Relaxed structures from a DFT study of these cases:
- H2 adsorbed on amorphous Si3N4 with 4.3 NH2 and 4.3 NH per nm², carrying the product of N-H* + Mo(NtBu)2(NMe2)2 → N-Mo(NtBu)2(NMe2)* + HNMe2
- the reaction Mo(NtBu)2(NMe2)* + H2 → MoH(NtBu)(NHtBu)(NMe2)* on amorphous Si3N4 with 4.3 NH2 and 4.3 NH per nm², carrying the product of N-H* + Mo(NtBu)2(NMe2)2 → N-Mo(NtBu)2(NMe2)* + HNMe2
- the reaction Mo(NtBu)2(NMe2)* + H2 → MoH(NtBu)2* + HNMe2 on amorphous Si3N4 with 4.3 NH2 and 4.3 NH per nm², carrying the product of N-H* + Mo(NtBu)2(NMe2)2 → N-Mo(NtBu)2(NMe2)* + HNMe2

They can include metastable forms and reference structures, such as a clean host or a free molecule. Learned potentials proposed many of the starting structures, and made any amorphous part.

A slab (C10H79MoN95Si62), relaxed in r2SCAN+rVV10 with the first 78 atoms held:
247
Lattice="14.8504 0 0 -0.2059 15.6823 0 0 0 27.5" pbc="T T F"
H 13.02 4.703 6
H 5.492 12.544 6
H 11.577 2.737 6.169
H 2.224 5.796 6.18
H 4.048 10.578 6.169
H 9.546 13.637 6.18
H 4.895 0.087 6.398
H 6.408 2.757 6.418
H 12.217 7.928 6.398
H 13.73 10.598 6.418
H 0.223 4.558 6.589
H 7.545 12.399 6.589
H 4.157 3.87 6.727
H 11.479 11.711 6.727
H 0.017 7.137 6.786
H 7.34 14.978 6.786
Si 12.192 3.86 6.898
Si 4.664 11.701 6.898
H 9.923 7.277 7.009
H 2.395 15.118 7.009
H 13.265 0.943 7.178
H 5.736 8.784 7.178
N 12.342 7.451 7.282
N 4.814 15.292 7.282
H 1.965 1.413 7.474
N 8.97 2.868 7.483
N 0.587 4.529 7.536
Si 2.178 5.07 7.478
H 9.287 9.254 7.474
N 1.441 10.709 7.483
N 7.909 12.37 7.536
Si 9.501 12.911 7.478
N 3.631 4.099 7.553
H 8.647 6.42 7.608
H 5.314 6.986 7.606
N 10.953 11.94 7.553
H 1.118 14.262 7.608
H 12.636 14.827 7.606
Si 7.124 2.7 7.714
N 10.98 4.927 7.706
Si 14.446 10.541 7.714
N 3.452 12.768 7.706
N 5.484 6.014 7.828
N 12.807 13.855 7.828
Si 10.975 6.671 7.867
Si 13.918 7.426 7.882
Si 3.447 14.512 7.867
Si 6.389 15.267 7.882
N 8.33 5.551 8.019
N 0.802 13.392 8.019
N 13.073 3.293 8.276
N 5.545 11.134 8.276
N 2.119 1.667 8.433
Si 9.514 4.366 8.401
N 9.441 9.508 8.433
Si 1.986 12.207 8.401
N 6.909 1.189 8.522
Si 13.011 1.568 8.501
N 14.232 9.03 8.522
Si 5.483 9.41 8.501
Si 4.238 5.205 8.708
Si 11.56 13.046 8.708
Si 14.318 4.451 8.774
Si 6.811 5.541 8.783
N 2.79 6.118 8.84
Si 6.79 12.292 8.774
Si 14.133 13.382 8.783
N 10.112 13.959 8.84
Si 9.845 1.893 8.914
N 6.641 3.792 8.904
Si 2.317 9.734 8.914
N 13.964 11.633 8.904
N 11.346 1.037 8.985
N 3.818 8.878 8.985
N 14.023 6.166 9.137
N 6.495 14.007 9.137
N 10.729 7.092 9.543
N 3.201 14.934 9.543
Si 3.139 1.027 9.629
N 14.388 1.166 9.559
Si 0.961 2.194 9.614
Si 10.459 8.866 9.628
N 6.858 8.998 9.562
Si 8.281 10.027 9.617
N 9.869 3.392 9.785
Si 2.902 7.546 9.836
N 2.334 11.233 9.788
Si 10.226 15.386 9.837
N 9.029 0.705 9.885
N 1.5 8.55 9.892
N 4.621 1.686 10.012
Si 5.548 3.094 10.036
N 0.446 3.789 9.997
N 11.942 9.526 10.002
Si 12.866 10.936 10.041
N 7.766 11.626 9.997
Si 7.387 1.085 10.21
Si 14.703 8.925 10.217
N 4.676 4.528 10.347
N 6.426 6.366 10.33
N 12.002 12.376 10.344
N 13.746 14.227 10.318
N 2.146 1.867 10.806
Si 13.791 6.344 10.823
N 9.465 9.699 10.81
Si 6.272 14.189 10.824
Si 14.517 0.032 10.897
Si 6.984 7.861 10.903
N 6.815 2.492 11.061
Si 11.012 6.256 11.104
N 14.116 10.327 11.093
Si 3.496 14.104 11.104
N 6.363 0.117 11.257
N 12.501 5.325 11.272
N 13.674 7.955 11.253
N 4.982 13.17 11.271
Si 10.19 3.414 11.447
Si 5.72 5.35 11.527
N 3.522 7.374 11.454
Si 2.657 11.26 11.45
Si 13.044 13.211 11.512
N 10.843 15.21 11.457
Si 4.931 1.017 11.624
Si 0.701 4.345 11.618
N 0.386 5.977 11.588
N 8.417 7.292 11.635
Si 12.241 8.85 11.617
Si 8.026 12.179 11.619
N 7.717 13.815 11.59
N 0.903 15.152 11.619
N 11.718 2.661 11.829
N 9.945 5.089 11.765
N 4.184 10.508 11.831
N 2.428 12.939 11.763
N 11.068 7.669 12.144
N 2.307 4.337 12.234
N 9.63 12.167 12.24
N 3.553 15.516 12.151
N 13.695 0.748 12.266
Si 11.943 0.948 12.273
Si 2.692 2.671 12.251
N 6.16 8.589 12.265
Si 4.412 8.792 12.271
Si 10.01 10.499 12.263
Si 12.737 3.983 12.4
N 7.15 4.72 12.419
Si 8.508 5.763 12.45
Si 5.211 11.826 12.397
N 14.487 12.596 12.38
Si 0.992 13.626 12.429
N 9.097 2.638 12.5
Si 7.452 3.029 12.534
Si 3.103 5.933 12.533
H 0.539 6.464 12.466
N 1.559 10.498 12.518
Si -0.081 10.91 12.541
Si 10.425 13.763 12.54
H 7.863 14.302 12.468
N 4.35 2.358 12.583
N 14.402 3.468 12.585
N 11.66 10.175 12.585
N 6.872 11.306 12.585
Si 2.145 0.121 12.842
Si 9.46 7.948 12.849
N 4.749 5.663 12.91
N 12.076 13.502 12.901
Si 14.7 1.885 13.224
H 9.508 2.074 13.236
Si 7.166 9.721 13.226
H 1.969 9.902 13.229
N 1.628 1.709 13.315
N 8.94 9.538 13.319
H 4.702 2.499 13.522
H 12.117 10.432 13.453
H 5.077 5.164 13.729
H 12.404 13.009 13.719
H 6.981 1.203 13.802
N 2.106 6.513 13.799
N 9.455 14.321 13.835
N 11.345 0.919 13.909
N 6.847 2.206 13.926
N 8.995 6.633 13.893
N 3.81 8.774 13.907
N 1.47 14.486 13.883
N 12.305 4.561 13.965
N 14.07 10.337 14.028
N 4.784 12.42 13.958
H 11.374 4.933 14.087
H 3.86 12.812 14.076
H 2.202 7.449 14.16
H 14.161 9.345 14.217
H 9.496 15.266 14.184
H 11.601 0.077 14.415
H 11.751 1.697 14.42
H 1.653 5.864 14.421
H 4.081 7.943 14.422
H 4.207 9.561 14.41
H 8.938 13.674 14.407
H 9.553 6.258 14.646
H 2.034 14.113 14.632
H 5.048 11.848 14.749
N 14.065 1.814 14.838
H 12.581 3.986 14.75
N 6.523 9.653 14.836
H 14.383 10.846 14.845
H 3.163 4.071 14.909
H 13.93 0.864 15.165
H 6.375 8.705 15.163
H 4.304 15.294 15.364
H 14.677 2.278 15.5
H 7.134 10.11 15.504
H 6.585 14.292 15.453
H 4.365 6.171 15.711
H 3.118 2.639 15.939
Mo 6.761 2.609 15.865
C 3.109 3.73 15.943
N 5.522 3.83 16.162
H 10.48 2.715 16.397
H 2.158 4.07 16.364
N 6.425 1.038 16.544
N 8.465 3.293 16.546
H 9.695 4.991 16.517
C 6.588 14.342 16.544
C 4.267 15.291 16.456
H 9.336 1.381 16.597
H 7.954 5.327 16.562
C 4.282 5.812 16.738
H 3.816 0.414 16.788
C 4.285 4.278 16.758
H 3.848 14.337 16.788
C 9.555 2.404 16.901
C 8.732 4.663 16.932
H 6.229 13.382 16.924
H 7.609 14.5 16.898
C 5.678 15.479 17.029
H 3.355 6.201 17.167
H 5.125 6.198 17.313
H 9.741 2.416 17.985
H 8.802 4.763 18.025
H 4.201 2.68 18.21
C 4.198 3.771 18.2
C 5.641 15.512 18.56
H 3.282 4.125 18.678
H 5.054 4.122 18.779
H 5.218 0.649 18.908
H 5.24 14.574 18.95
H 6.646 15.656 18.959

A slab (C8H74MoN94Si62), relaxed in r2SCAN+rVV10 with the first 78 atoms held:
239
Lattice="14.8504 0 0 -0.2059 15.6823 0 0 0 27.5" pbc="T T F"
H 13.02 4.703 6
H 5.492 12.544 6
H 11.577 2.737 6.169
H 2.224 5.796 6.18
H 4.048 10.578 6.169
H 9.546 13.637 6.18
H 4.895 0.087 6.398
H 6.408 2.757 6.418
H 12.217 7.928 6.398
H 13.73 10.598 6.418
H 0.223 4.558 6.589
H 7.545 12.399 6.589
H 4.157 3.87 6.727
H 11.479 11.711 6.727
H 0.017 7.137 6.786
H 7.34 14.978 6.786
Si 12.192 3.86 6.898
Si 4.664 11.701 6.898
H 9.923 7.277 7.009
H 2.395 15.118 7.009
H 13.265 0.943 7.178
H 5.736 8.784 7.178
N 12.342 7.451 7.282
N 4.814 15.292 7.282
H 1.965 1.413 7.474
N 8.97 2.868 7.483
N 0.587 4.529 7.536
Si 2.178 5.07 7.478
H 9.287 9.254 7.474
N 1.441 10.709 7.483
N 7.909 12.37 7.536
Si 9.501 12.911 7.478
N 3.631 4.099 7.553
H 8.647 6.42 7.608
H 5.314 6.986 7.606
N 10.953 11.94 7.553
H 1.118 14.262 7.608
H 12.636 14.827 7.606
Si 7.124 2.7 7.714
N 10.98 4.927 7.706
Si 14.446 10.541 7.714
N 3.452 12.768 7.706
N 5.484 6.014 7.828
N 12.807 13.855 7.828
Si 10.975 6.671 7.867
Si 13.918 7.426 7.882
Si 3.447 14.512 7.867
Si 6.389 15.267 7.882
N 8.33 5.551 8.019
N 0.802 13.392 8.019
N 13.073 3.293 8.276
N 5.545 11.134 8.276
N 2.119 1.667 8.433
Si 9.514 4.366 8.401
N 9.441 9.508 8.433
Si 1.986 12.207 8.401
N 6.909 1.189 8.522
Si 13.011 1.568 8.501
N 14.232 9.03 8.522
Si 5.483 9.41 8.501
Si 4.238 5.205 8.708
Si 11.56 13.046 8.708
Si 14.318 4.451 8.774
Si 6.811 5.541 8.783
N 2.79 6.118 8.84
Si 6.79 12.292 8.774
Si 14.133 13.382 8.783
N 10.112 13.959 8.84
Si 9.845 1.893 8.914
N 6.641 3.792 8.904
Si 2.317 9.734 8.914
N 13.964 11.633 8.904
N 11.346 1.037 8.985
N 3.818 8.878 8.985
N 14.023 6.166 9.137
N 6.495 14.007 9.137
N 10.729 7.092 9.543
N 3.201 14.934 9.543
Si 3.138 1.026 9.63
N 14.388 1.167 9.559
Si 0.96 2.194 9.613
Si 10.459 8.866 9.629
N 6.858 8.998 9.561
Si 8.281 10.028 9.617
N 9.869 3.391 9.784
Si 2.903 7.547 9.836
N 2.333 11.233 9.787
Si 10.227 15.386 9.837
N 9.029 0.704 9.884
N 1.5 8.55 9.892
N 4.618 1.689 10.023
Si 5.549 3.095 10.037
N 0.448 3.79 9.995
N 11.942 9.526 10.001
Si 12.866 10.935 10.04
N 7.766 11.626 9.997
Si 7.387 1.084 10.211
Si 14.703 8.924 10.217
N 4.676 4.528 10.347
N 6.427 6.367 10.329
N 12.001 12.375 10.343
N 13.742 14.228 10.317
N 2.145 1.867 10.806
Si 13.79 6.343 10.823
N 9.465 9.7 10.81
Si 6.273 14.187 10.825
Si 14.516 0.033 10.896
Si 6.986 7.862 10.904
N 6.814 2.492 11.066
Si 11.011 6.256 11.104
N 14.117 10.325 11.091
Si 3.496 14.101 11.104
N 6.363 0.116 11.258
N 12.5 5.324 11.27
N 13.675 7.953 11.253
N 4.982 13.169 11.272
Si 10.193 3.415 11.445
Si 2.656 11.259 11.449
Si 5.717 5.354 11.526
N 3.525 7.373 11.452
Si 13.04 13.211 11.511
N 10.844 15.21 11.457
Si 4.93 1.011 11.628
Si 0.702 4.344 11.617
N 0.385 5.975 11.587
N 8.42 7.293 11.634
Si 12.241 8.849 11.617
Si 8.026 12.179 11.619
N 7.717 13.814 11.59
N 0.904 15.152 11.61
N 11.719 2.663 11.833
N 9.942 5.089 11.764
N 4.184 10.507 11.825
N 2.426 12.938 11.761
N 11.068 7.668 12.145
Si 2.693 2.669 12.249
N 2.309 4.335 12.235
N 9.63 12.168 12.24
N 3.552 15.512 12.153
N 13.698 0.747 12.267
Si 11.945 0.949 12.277
N 6.161 8.588 12.265
Si 4.413 8.792 12.269
Si 10.01 10.499 12.263
Si 12.741 3.986 12.402
N 7.147 4.723 12.42
Si 5.211 11.823 12.396
N 14.484 12.594 12.374
Si 0.987 13.625 12.421
N 9.098 2.629 12.492
Si 7.458 3.039 12.529
Si 8.507 5.766 12.452
Si 3.103 5.933 12.532
H 0.54 6.463 12.464
N 1.558 10.499 12.519
Si -0.082 10.91 12.539
Si 10.423 13.765 12.539
H 7.868 14.296 12.471
N 4.358 2.356 12.594
N 14.405 3.465 12.581
N 11.661 10.175 12.584
N 6.873 11.305 12.584
Si 2.142 0.117 12.841
N 4.748 5.664 12.91
Si 9.46 7.948 12.854
N 12.074 13.503 12.902
Si 14.702 1.885 13.226
H 9.514 2.091 13.244
Si 7.167 9.72 13.229
H 1.967 9.899 13.226
N 1.635 1.707 13.317
N 8.942 9.539 13.32
H 12.116 10.429 13.454
H 4.633 2.437 13.565
H 5.072 5.158 13.726
H 12.401 13.003 13.716
N 2.099 6.521 13.788
N 9.439 14.332 13.821
N 11.347 0.919 13.912
H 7.14 1.224 13.864
N 8.991 6.633 13.893
N 3.807 8.781 13.903
N 1.456 14.483 13.876
N 6.932 2.22 13.977
N 12.318 4.578 13.96
N 14.069 10.338 14.027
N 4.782 12.403 13.962
H 11.408 4.999 14.078
H 2.208 7.457 14.147
H 3.847 12.761 14.091
H 14.16 9.347 14.218
H 9.538 15.265 14.194
H 11.625 0.088 14.424
H 11.726 1.711 14.422
H 1.651 5.878 14.42
H 4.089 7.961 14.43
H 4.192 9.58 14.399
H 8.989 13.675 14.436
H 2.013 14.107 14.627
H 9.513 6.263 14.673
H 5.071 11.834 14.746
N 14.068 1.82 14.836
H 12.569 4.008 14.756
N 6.524 9.649 14.837
H 14.379 10.848 14.844
H 2.973 4.069 15.117
H 4.269 15.038 15.088
H 13.93 0.876 15.177
H 6.366 8.701 15.158
H 14.665 2.301 15.5
H 4.288 6.229 15.517
H 7.137 10.097 15.509
Mo 6.472 2.525 15.85
H 6.406 14.189 16.008
H 3.394 0.371 16.07
C 3.899 15.224 16.099
C 2.999 3.905 16.196
N 5.417 3.898 16.151
H 2.956 2.828 16.374
N 5.94 1.027 16.547
H 3.376 14.33 16.452
H 2.114 4.369 16.64
C 4.336 6.009 16.583
H 7.844 2.899 16.825
C 4.275 4.494 16.807
H 5.27 6.408 16.984
C 6.069 14.379 17.028
C 5.064 15.537 17.044
H 3.498 6.505 17.078
H 5.6 13.468 17.409
H 6.931 14.617 17.653
C 4.335 4.192 18.307
C 4.758 0.104 18.463
H 4 0.889 18.462
H 4.318 3.115 18.475
H 5.256 4.59 18.734
H 3.484 4.645 18.822
H 4.105 14.877 18.87
H 5.577 0.414 19.114
